Relaxed structures: Mo on Ga2AsSb(110)

The contact is strained to fit the semiconductor's face, in one or more orientations, and the learned potential PET-MAD chose the terminations. DFT then relaxed each cell, with the semiconductor's middle held.

A periodic cell with two interfaces (As22Ga48Mo81Sb21), relaxed in r2SCAN:
172
Lattice="4.1757 5.9053 0 -12.5271 5.9053 0 -3.3982 3.9791 35.7966" pbc="T T T"
Sb -2.088 1.476 1.044
Ga -8.351 5.803 1.044
Ga -4.176 5.803 1.044
Ga 0 5.803 1.044
Sb -10.439 7.381 1.044
Sb -6.264 7.381 1.044
Sb -2.088 7.381 1.044
Ga -8.351 11.708 1.044
Ga -2.088 3.055 3.132
As -8.351 4.429 3.132
As -4.176 4.429 3.132
As 0 4.429 3.132
Ga -10.439 8.96 3.132
Ga -6.264 8.96 3.132
Ga -2.088 8.96 3.132
As -8.351 10.334 3.132
Sb -2.088 1.476 5.22
Ga -8.351 5.803 5.22
Ga -4.176 5.803 5.22
Ga 0 5.803 5.22
Sb -10.439 7.381 5.22
Sb -6.264 7.381 5.22
Sb -2.088 7.381 5.22
Ga -8.351 11.708 5.22
As -8.379 10.26 7.115
Ga -2.086 3.115 7.291
As -4.207 4.388 7.292
As -0.011 4.478 7.297
Ga -6.242 8.942 7.327
Ga -10.485 8.986 7.294
Ga -2.14 8.886 7.41
As -4.169 10.319 7.415
Ga -8.439 11.86 8.939
Sb -10.274 7.155 9.149
Ga 0.068 5.969 9.298
Ga -4.17 5.691 9.411
Sb -6.348 7.226 9.358
Sb -2.114 1.753 9.621
Sb -2.148 7.404 9.735
Ga -8.318 5.29 9.842
As -8.547 9.983 10.562
Mo -8.39 7.61 11.436
As -4.316 4.263 11.496
Ga -3.012 9.289 11.537
As 0.078 5.078 11.644
Ga -5.742 8.473 11.597
Ga -11.023 6.999 11.691
Ga -9.539 12.055 11.725
Mo -2.614 2.352 12.607
Mo -8.866 5.192 12.573
Mo -1 7.4 12.705
Mo -9.94 9.568 12.732
Mo -6.173 5.887 12.773
Mo -3.591 6.732 12.767
Mo -7.249 10.366 12.764
Mo -12.532 8.835 12.901
Mo -1.345 4.991 13.949
Mo 1.301 5.734 13.94
Mo -7.552 7.894 13.933
Mo -3.866 4.22 14.01
Mo -4.917 8.642 14.013
Mo -2.337 9.408 14.043
Mo -10.133 7.156 14.068
Mo -8.603 12.307 14.055
Mo -5.322 6.187 15.248
Mo -2.713 6.892 15.241
Mo -0.103 7.656 15.231
Mo -1.706 2.461 15.295
Mo -7.93 5.426 15.26
Mo -11.616 9.121 15.287
Mo -8.992 9.854 15.252
Mo -6.344 10.585 15.284
Mo -3.038 4.449 16.54
Mo -0.442 5.184 16.504
Mo -9.289 7.403 16.525
Mo -6.69 8.131 16.508
Mo -4.063 8.864 16.54
Mo -1.457 9.612 16.535
Mo -10.372 11.813 16.529
Mo -7.747 12.546 16.533
Mo -7.04 5.658 17.821
Mo -4.435 6.388 17.835
Mo -1.825 7.135 17.841
Mo 0.766 7.858 17.844
Mo -13.33 8.605 17.835
Mo -10.72 9.341 17.837
Mo -8.107 10.089 17.832
Mo -5.489 10.811 17.819
Mo -4.77 3.927 19.116
Mo -2.16 4.654 19.109
Mo 0.445 5.397 19.113
Mo -11.039 6.877 19.098
Mo -8.419 7.603 19.091
Mo -5.803 8.341 19.089
Mo -3.189 9.081 19.101
Mo -9.468 12.041 19.095
Mo -4.608 11.037 20.349
Mo -6.167 5.864 20.414
Mo -0.965 7.347 20.43
Mo 1.644 8.096 20.409
Mo -12.454 8.817 20.41
Mo -9.838 9.554 20.418
Mo -7.235 10.303 20.387
Mo -3.565 6.612 20.452
Mo -10.163 7.097 21.64
Mo -7.54 7.837 21.645
Mo -4.94 8.564 21.628
Mo -11.213 11.505 21.62
Mo -8.613 12.255 21.63
Mo -3.916 4.134 21.692
Mo -1.295 4.884 21.673
Mo -2.342 9.305 21.673
Mo -7.946 5.35 22.83
Mo -14.21 8.265 22.921
Mo -11.599 8.969 22.917
Mo -6.382 10.549 22.853
Mo -5.303 6.058 23.005
Mo -2.708 6.851 22.999
Mo -0.115 7.581 22.953
Mo -8.954 9.748 22.997
Mo -6.632 8.068 24.115
Mo -12.944 10.983 24.14
Mo -10.279 11.716 24.084
Mo -9.3 7.328 24.219
Mo -4.115 8.875 24.195
Mo -7.648 12.446 24.22
Mo -3.021 4.403 24.268
Mo -1.447 9.484 24.271
Ga -10.83 9.453 25.418
Ga -6.044 10.456 25.425
Sb -7.357 5.62 25.496
Ga -13.591 8.878 25.544
Ga -4.491 6.523 25.554
Ga -11.997 12.923 25.608
Ga -1.872 6.035 26.135
Ga -8.19 8.769 26.177
As -9.239 12.498 26.346
As -2.794 8.378 26.387
As 0.285 9.213 26.407
Ga -10.643 7.12 26.652
Ga -11.699 9.393 28.182
Sb -5.446 5.787 28.301
Ga -7.646 9.662 28.46
Ga -3.213 9.829 28.471
Sb -5.54 11.276 28.472
Sb -13.708 11.19 28.558
Sb -9.737 11.236 28.612
Ga -3.501 4.126 28.757
Ga -9.662 7.034 30.577
Ga -5.486 7.034 30.577
Ga -1.31 7.034 30.577
As -11.75 8.408 30.577
As -7.574 8.408 30.577
As -3.398 8.408 30.577
Ga -9.662 12.94 30.577
As -11.75 14.314 30.577
Ga -3.398 3.876 32.665
Sb -5.486 5.455 32.665
Ga -11.75 9.782 32.665
Ga -7.574 9.782 32.665
Ga -3.398 9.782 32.665
Sb -13.837 11.361 32.665
Sb -9.662 11.361 32.665
Sb -5.486 11.361 32.665
Ga -9.662 7.034 34.753
Ga -5.486 7.034 34.753
Ga -1.31 7.034 34.753
As -11.75 8.408 34.753
As -7.574 8.408 34.753
As -3.398 8.408 34.753
Ga -9.662 12.94 34.753
As -11.75 14.314 34.753

A periodic cell with two interfaces (As25Ga49Mo82Sb24), relaxed in r2SCAN:
180
Lattice="8.3514 5.9053 0 -8.3514 5.9053 0 2.6783 -3.3422 38.455" pbc="T T T"
Sb -2.088 1.476 1.044
Sb 2.088 1.476 1.044
Ga -4.176 5.803 1.044
Ga 0 5.803 1.044
Ga 4.176 5.803 1.044
Ga 8.351 5.803 1.044
Sb -2.088 7.381 1.044
Sb 2.088 7.381 1.044
Ga -2.088 3.055 3.132
Ga 2.088 3.055 3.132
As -4.176 4.429 3.132
As 0 4.429 3.132
As 4.176 4.429 3.132
Ga -2.088 8.96 3.132
Ga 2.088 8.96 3.132
As 0 10.334 3.132
Ga 0 -0.103 5.22
Sb -2.088 1.476 5.22
Sb 2.088 1.476 5.22
Ga -4.176 5.803 5.22
Ga 0 5.803 5.22
Ga 4.176 5.803 5.22
Sb -2.088 7.381 5.22
Sb 2.088 7.381 5.22
Ga 2.114 3.149 7.229
As -0.067 4.333 7.239
As 4.222 4.431 7.272
As -4.11 4.459 7.345
Ga -2.063 8.959 7.302
Ga 2.124 9.065 7.26
As 0.002 10.342 7.272
Ga -2.133 2.859 7.482
Ga -0.039 0.047 9.225
Ga -0.027 5.819 9.177
Sb 2.115 7.315 9.187
Sb 2.106 1.55 9.254
Ga 4.247 5.809 9.339
Ga -4.14 5.875 9.454
Sb -2.024 7.504 9.483
Sb -2.105 1.55 9.837
As 0.646 -0.873 11.539
Ga 1.415 2.586 11.519
As 0.006 4.822 11.526
Ga -0.876 8.701 11.543
As 3.484 4.811 11.649
Ga 1.866 8.125 11.592
As -4.017 4.73 11.663
Ga -1.868 1.136 13.321
Mo -6.058 4.14 13.424
Mo 1.681 5.397 13.439
Mo 0.977 0.757 13.528
Ga 5.83 2.324 13.53
Mo -1.351 5.716 13.524
Mo 3.617 7.37 13.547
Mo 3.035 2.819 13.602
Mo -0.101 3.212 13.605
Mo 0.375 7.766 13.639
Mo -3.076 3.56 13.662
Mo 7.598 4.494 13.658
Mo 4.824 4.893 13.734
Mo -4.33 6.267 13.65
Mo 2.558 0.491 15.73
Mo 1.42 3.067 15.688
Mo -4.564 3.845 15.715
Mo 0.183 5.541 15.737
Mo 2.023 7.635 15.686
Mo 0.815 10.16 15.718
Mo -0.399 0.913 15.771
Mo 4.384 2.605 15.832
Mo -1.583 3.403 15.771
Mo 3.205 5.142 15.77
Mo -2.814 5.993 15.769
Mo 4.995 7.22 15.785
Mo -1.001 8.042 15.83
Mo 6.197 4.688 15.891
Mo -6.061 4.061 17.94
Mo 1.101 0.702 17.959
Mo -1.877 1.12 18.004
Mo 5.864 2.364 18.018
Mo 2.876 2.801 17.983
Mo -0.091 3.234 17.976
Mo -3.079 3.657 17.965
Mo 7.675 4.479 17.992
Mo 4.677 4.916 18.008
Mo 1.7 5.34 17.952
Mo -1.287 5.732 17.965
Mo -4.281 6.165 17.976
Mo 3.491 7.446 17.957
Mo 0.512 7.865 17.971
Mo 2.604 0.489 20.193
Mo -0.377 0.912 20.185
Mo 4.372 2.604 20.202
Mo 1.389 3.015 20.207
Mo -1.584 3.443 20.199
Mo -4.557 3.839 20.181
Mo 9.171 4.287 20.18
Mo 6.171 4.698 20.217
Mo 3.178 5.117 20.188
Mo 0.204 5.543 20.183
Mo -2.776 5.951 20.208
Mo 4.99 7.218 20.204
Mo 2.007 7.647 20.176
Mo -0.994 8.064 20.184
Mo 0.501 7.866 22.348
Mo 4.086 0.267 22.416
Mo 1.117 0.687 22.42
Mo -1.872 1.14 22.415
Mo 5.854 2.386 22.407
Mo 2.901 2.816 22.433
Mo -0.098 3.22 22.415
Mo -3.071 3.63 22.447
Mo -6.051 4.055 22.378
Mo 7.67 4.509 22.377
Mo 1.678 5.344 22.416
Mo -1.289 5.748 22.427
Mo 3.487 7.417 22.381
Mo 4.675 4.908 22.465
Mo 7.373 2.166 24.52
Mo 1.413 3.036 24.512
Mo -4.569 3.809 24.534
Mo 9.15 4.246 24.499
Mo 2.002 7.661 24.541
Mo 2.547 0.478 24.634
Mo -0.419 0.895 24.616
Mo 6.185 4.7 24.574
Mo 3.175 5.157 24.647
Mo 0.22 5.591 24.584
Mo -2.796 6.013 24.619
Mo 4.985 7.185 24.619
Mo 4.371 2.532 24.682
Mo -1.533 3.504 24.738
As 0.846 -0.181 26.531
Ga 3.453 7.611 26.707
Ga -1.879 1.703 26.782
Ga 6.095 1.71 26.757
Ga 2.703 2.146 26.811
Sb -3.334 4.454 26.845
Sb 0.573 8.473 26.76
Sb 0.386 3.969 26.877
Sb 4.685 4.378 26.861
Ga 0.576 5.692 28.941
Ga 0.641 -0.142 29.006
As -1.531 1.067 29.141
As 6.766 1.099 29.108
As 2.733 1.195 29.141
As 2.782 6.953 29.056
Ga 4.742 -0.261 29.223
Ga 4.797 5.57 29.261
Sb 8.97 4.062 31.046
Sb 0.585 4.106 31.086
Ga 2.659 8.33 31.14
Ga -1.481 2.497 31.178
Ga 2.649 2.508 31.217
Ga 6.904 2.465 31.171
Sb -3.616 3.982 31.192
Sb 4.789 3.956 31.242
Ga 0.59 -0.287 33.235
Ga 4.766 -0.287 33.235
As -1.497 1.087 33.235
As 2.678 1.087 33.235
As 6.854 1.087 33.235
Ga 0.59 5.618 33.235
Ga 4.766 5.618 33.235
As 2.678 6.992 33.235
Ga -1.497 2.46 35.323
Ga 2.678 2.46 35.323
Ga 6.854 2.46 35.323
Sb -3.585 4.039 35.323
Sb 0.59 4.039 35.323
Sb 4.766 4.039 35.323
Sb 8.942 4.039 35.323
Ga 2.678 8.366 35.323
Ga 0.59 -0.287 37.411
Ga 4.766 -0.287 37.411
As -1.497 1.087 37.411
As 2.678 1.087 37.411
As 6.854 1.087 37.411
Ga 0.59 5.618 37.411
Ga 4.766 5.618 37.411
As 2.678 6.992 37.411

A periodic cell with two interfaces (As18Ga38Mo65Sb19), relaxed in r2SCAN:
140
Lattice="0 5.9053 0 -12.5271 0 0 0.3064 1.6366 38.4453" pbc="T T T"
Sb -10.439 1.476 1.044
Sb -6.264 1.476 1.044
Sb -2.088 1.476 1.044
Ga -8.351 5.803 1.044
Ga -4.176 5.803 1.044
Ga 0 5.803 1.044
Ga -10.439 3.055 3.132
Ga -6.264 3.055 3.132
Ga -2.088 3.055 3.132
As -8.351 4.429 3.132
As -4.176 4.429 3.132
As 0 4.429 3.132
Sb -10.439 1.476 5.22
Sb -6.264 1.476 5.22
Sb -2.088 1.476 5.22
Ga -8.351 5.803 5.22
Ga -4.176 5.803 5.22
Ga 0 5.803 5.22
As -8.347 4.329 7.2
Ga -10.499 3.112 7.278
Ga -2.087 3.082 7.298
As -4.178 4.387 7.277
As -0.031 4.507 7.346
Ga -6.236 2.992 7.36
Ga -8.437 5.837 9.083
Sb -6.239 1.339 9.408
Sb -10.384 1.619 9.408
Ga -4.053 5.718 9.35
Sb -2.156 1.625 9.473
Ga -0.009 5.912 9.471
Sb -9.351 4.88 11.605
As -3.362 4.97 11.846
Ga -9.499 1.99 11.937
Ga -6.363 2.001 11.949
Ga -3.202 2.036 11.934
As -6.356 4.895 11.949
As -0.089 5.023 11.901
Ga -0.128 2.022 12.17
Mo -11.062 3.576 13.526
Mo -1.683 3.617 13.517
Mo -7.928 3.463 13.582
Mo -4.762 3.492 13.551
Mo -11.048 6.383 13.573
Mo -7.938 6.389 13.586
Mo -4.766 6.4 13.578
Mo -1.697 6.386 13.592
Mo -9.502 2.012 15.136
Mo -6.368 2.001 15.133
Mo -3.225 2.023 15.13
Mo -0.096 2.028 15.107
Mo -9.498 4.967 15.189
Mo -6.356 4.959 15.155
Mo -3.23 4.977 15.202
Mo -0.104 4.982 15.209
Mo -11.053 3.497 16.773
Mo -7.93 3.491 16.785
Mo -4.801 3.493 16.774
Mo -1.667 3.497 16.773
Mo -7.929 6.446 16.778
Mo -11.057 6.46 16.783
Mo -4.801 6.452 16.781
Mo -1.668 6.465 16.792
Mo -9.495 2.027 18.378
Mo -6.363 2.024 18.373
Mo -3.236 2.029 18.372
Mo -0.097 2.032 18.366
Mo -9.493 4.981 18.38
Mo -6.366 4.978 18.373
Mo -3.235 4.982 18.377
Mo -0.099 4.984 18.379
Mo -11.054 3.503 20.011
Mo -7.929 3.498 20.039
Mo -4.804 3.5 20.014
Mo -1.666 3.499 20.021
Mo -11.062 6.452 20.025
Mo -7.93 6.455 20.029
Mo -4.798 6.452 20.025
Mo -1.667 6.451 20.009
Mo -9.494 2.028 21.62
Mo -6.363 2.029 21.628
Mo -3.233 2.021 21.614
Mo -0.098 2.022 21.611
Mo -9.494 4.987 21.622
Mo -6.364 4.988 21.626
Mo -3.234 4.98 21.625
Mo -0.101 4.981 21.626
Mo -11.052 3.507 23.207
Mo -4.802 3.507 23.214
Mo -1.668 3.505 23.226
Mo -1.671 6.441 23.243
Mo -11.082 6.458 23.246
Mo -4.781 6.458 23.247
Mo -7.928 3.512 23.287
Mo -7.932 6.467 23.268
Mo -9.557 2.013 24.832
Mo -6.301 2.008 24.843
Mo -3.205 2.062 24.826
Mo -0.128 2.068 24.825
Mo -9.564 5.045 24.834
Mo -6.295 5.054 24.842
Mo -3.267 4.916 24.917
Mo -0.079 4.91 24.906
Ga -7.929 3.54 26.192
Mo -1.647 6.441 26.349
Ga -11.208 6.51 26.514
Ga -7.94 6.509 26.526
Ga -4.647 6.523 26.562
Sb -1.677 3.425 26.845
Sb -10.892 3.505 26.791
Sb -4.994 3.507 26.817
As -8.012 5.916 28.99
As -12.168 6.252 29.016
Ga -1.752 4.888 29.09
As -3.884 6.224 29.062
Ga -10.226 4.691 29.151
Ga -5.81 4.674 29.165
Ga -8.032 1.425 31.071
Sb -1.763 3.18 31.099
Ga -12.213 1.58 31.171
Ga -3.846 1.588 31.185
Sb -5.977 3.05 31.168
Sb -10.087 3.06 31.16
Ga -10.133 4.692 33.226
Ga -5.957 4.692 33.226
Ga -1.781 4.692 33.226
As -12.221 6.066 33.226
As -8.045 6.066 33.226
As -3.869 6.066 33.226
Ga -12.221 1.534 35.313
Ga -8.045 1.534 35.313
Ga -3.869 1.534 35.313
Sb -10.133 3.113 35.313
Sb -5.957 3.113 35.313
Sb -1.781 3.113 35.313
Ga -10.133 4.692 37.401
Ga -5.957 4.692 37.401
Ga -1.781 4.692 37.401
As -12.221 6.066 37.401
As -8.045 6.066 37.401
As -3.869 6.066 37.401
